Relaxed crystal structures

BeSiB2N4 (I-4), relaxed in r2SCAN:
{"group": "I-4", "cell": {"a": 3.854, "c": 7.557}, "sites": [["B", "2a", 0, 0, 0], ["Si", "2b", 0, 0, 0.5], ["B", "2c", 0, 0.5, 0.25], ["Be", "2d", 0, 0.5, 0.75], ["N", "8g", 0.2189, 0.25, 0.1259]]}

BeB2N2 (R-3m), relaxed in r2SCAN:
{"group": "R-3m", "cell": {"a": 2.598, "c": 18.058}, "sites": [["Be", "3a", 0, 0, 0], ["N", "6c", 0, 0, 0.0892], ["B", "6c", 0, 0, 0.4504]]}

BeSiB2N4 (I-42m), relaxed in r2SCAN:
{"group": "I-42m", "cell": {"a": 3.805, "c": 7.769}, "sites": [["Be", "2a", 0, 0, 0], ["Si", "2b", 0, 0, 0.5], ["B", "4d", 0, 0.5, 0.25], ["N", "8i", 0.2482, 0.2482, 0.1361]]}
